Relaxed structures from a DFT study of these cases:
- the reaction SnH* + F* + H2(g) → SnH2* + HF(g) at a top Sn atom (originally bonded to 5 O and 1 F) on fluorinated rutile SnO2(110), with 9.3 F per nm²
- the reaction SnH2* + 2 F* → Sn vacancy + SnH2F2(g) at a top Sn atom (originally bonded to 5 O and 1 F) on fluorinated rutile SnO2(110), with 9.3 F per nm²
- the reaction Sn* + 4 F* → Sn vacancy + SnF4(g) at a top Sn atom (originally bonded to 5 O and 1 F) on fluorinated rutile SnO2(110), with 9.3 F per nm²
- the reaction Sn* + 4 F* + 2 H2(g) → Sn vacancy + SnH2F2(g) + 2 HF(g) at a top Sn atom (originally bonded to 5 O and 1 F) on fluorinated rutile SnO2(110), with 9.3 F per nm²
- the reaction SnH* + F* + SiH4(g) → SnH2* + SiH3F(g) at a top Sn atom (originally bonded to 5 O and 1 F) on fluorinated rutile SnO2(110), with 9.3 F per nm²
- the reaction Sn* + 4 F* + 2 SiH4(g) → Sn vacancy + SnH2F2(g) + 2 SiH3F(g) at a top Sn atom (originally bonded to 5 O and 1 F) on fluorinated rutile SnO2(110), with 9.3 F per nm²
- a top Sn atom (originally bonded to 5 O and 1 F) carrying 1 H (the surface has 1 F fewer) on fluorinated rutile SnO2(110), with 9.3 F per nm²
- a top Sn atom (originally bonded to 5 O and 1 F) carrying 2 H (the surface has 2 F fewer) on fluorinated rutile SnO2(110), with 9.3 F per nm²

They can include metastable forms and reference structures, such as a clean host or a free molecule. Learned potentials proposed many of the starting structures, and made any amorphous part.

A slab (22 F, 2 H, 84 O and 48 Sn atoms), relaxed in r2SCAN+rVV10 with the first 78 atoms held:
156
Lattice="11.7086 0 0 4.0184 10.9974 0 0 0 35" pbc="T T F"
F 2.622 1.834 6.001
F 5.241 3.667 6.001
F 7.865 5.499 6.001
F 10.487 7.33 6.001
F 13.108 9.16 6
F 4.019 10.996 6
F 7.162 0.92 6.77
F 9.783 2.751 6.77
F 12.404 4.586 6.769
F 3.317 6.419 6.77
F 5.939 8.251 6.77
F 8.559 10.085 6.769
Sn 11.705 0.003 7.896
Sn 2.618 1.837 7.897
Sn 5.239 3.67 7.898
Sn 7.86 5.502 7.898
Sn 10.481 7.336 7.897
Sn 13.102 9.168 7.897
O 9.626 0.187 8.003
O 4.697 1.655 8.011
O 12.247 2.02 8.004
O 7.318 3.487 8.01
O 3.159 3.853 8.006
O 9.939 5.321 8.011
O 5.781 5.686 8.006
O 12.56 7.154 8.012
O 8.402 7.519 8.005
O 3.473 8.987 8.01
O 11.023 9.352 8.005
O 6.094 10.82 8.011
Sn 5.851 0.004 8.1
Sn 8.472 1.837 8.101
Sn 11.093 3.67 8.098
Sn 13.714 5.503 8.1
Sn 4.627 7.336 8.1
Sn 7.248 9.169 8.099
O 7.161 0.921 9.353
O 9.782 2.755 9.352
O 12.402 4.587 9.352
O 3.316 6.42 9.352
O 5.937 8.254 9.352
O 8.558 10.087 9.352
O 11.704 0.006 9.982
O 2.617 1.838 9.983
O 5.239 3.671 9.983
O 7.86 5.503 9.983
O 10.481 7.336 9.983
O 13.102 9.17 9.983
Sn 1.308 0.92 11.277
Sn 3.929 2.753 11.277
Sn 6.55 4.586 11.278
Sn 9.171 6.419 11.278
Sn 11.792 8.252 11.277
Sn 14.413 10.085 11.277
O 9.217 0.772 11.363
Sn 7.162 0.921 11.416
O 5.106 1.071 11.364
O 11.839 2.604 11.364
Sn 9.783 2.753 11.415
O 7.727 2.903 11.363
O 2.751 4.437 11.364
Sn 12.404 4.586 11.414
O 10.348 4.736 11.364
O 5.373 6.27 11.362
Sn 3.317 6.42 11.415
O 12.969 6.569 11.362
O 7.994 8.103 11.363
Sn 5.938 8.252 11.415
O 3.882 8.402 11.363
O 10.614 9.936 11.362
Sn 8.559 10.085 11.415
O 6.503 10.235 11.362
O 11.706 0.004 12.594
O 2.618 1.837 12.595
O 5.239 3.671 12.595
O 7.86 5.504 12.595
O 10.482 7.336 12.595
O 13.102 9.169 12.594
O 9.793 2.74 13.449
O 12.423 4.577 13.448
O 7.16 0.903 13.465
O 3.31 6.427 13.452
O 5.927 8.259 13.45
O 8.558 10.101 13.452
Sn 0 0.002 14.629
Sn 2.619 1.843 14.632
Sn 5.257 3.675 14.643
O 9.927 5.347 14.646
Sn 7.864 5.503 14.626
O 8.421 7.492 14.647
Sn 13.098 9.159 14.628
O 9.646 0.147 14.694
O 4.68 1.695 14.709
O 12.268 1.987 14.683
O 7.304 3.507 14.65
O 3.203 3.822 14.711
O 5.799 5.654 14.668
O 12.523 7.18 14.698
Sn 10.466 7.331 14.652
O 3.445 9.02 14.689
O 11.041 9.318 14.714
O 6.075 10.857 14.682
Sn 5.845 0.006 14.785
Sn 8.474 1.829 14.754
Sn 11.1 3.676 14.755
Sn 2.01 5.502 14.768
Sn 4.627 7.335 14.774
Sn 7.246 9.166 14.759
O 9.774 2.758 16.049
O 7.16 0.956 16.107
O 12.425 4.559 16.058
O 3.303 6.43 16.059
O 5.932 8.266 16.062
O 8.554 10.074 16.057
O 7.873 5.494 16.638
O 0.005 0.008 16.688
O 2.609 1.851 16.692
O 5.341 3.667 16.731
O 10.424 7.285 16.726
O 13.082 9.155 16.69
Sn 3.962 2.752 17.92
H 7.816 3.014 17.898
Sn 11.77 8.201 17.92
Sn 14.411 10.076 17.919
O 9.254 0.742 17.988
Sn 1.317 0.914 17.951
O 5.061 1.071 17.981
O 2.805 4.4 18.034
Sn 6.581 4.686 18.015
O 10.38 4.728 18.018
O 5.344 6.273 18.009
O 12.946 6.579 18.036
O 3.844 8.444 18.039
O 10.625 9.862 18.047
O 11.863 2.545 18.083
Sn 9.815 2.754 18.108
Sn 12.433 4.564 18.144
Sn 3.303 6.432 18.146
Sn 9.117 6.356 18.06
O 7.999 8.089 18.051
Sn 8.529 10.066 18.136
O 6.468 10.269 18.059
Sn 7.154 0.819 18.173
Sn 5.93 8.25 18.157
F 13.063 9.189 19.249
F 11.685 0.004 19.268
F 2.64 1.844 19.264
F 5.304 3.584 19.276
O 7.879 5.408 19.283
F 10.51 7.327 19.3
H 7.192 1.284 19.802
F 9.484 2.683 19.983
F 12.431 4.534 20.045
F 3.287 6.425 20.046
F 8.665 10.188 20.036
F 5.893 8.306 20.055

A molecule (2 F, 2 H and 1 Sn atoms), relaxed in r2SCAN+rVV10:
5
pbc="F F F"
Sn -0.002 0.023 -0.161
H 1.216 0.988 -0.839
H -1.242 -0.718 -1.049
F -0.841 1.062 1.209
F 0.869 -1.355 0.84
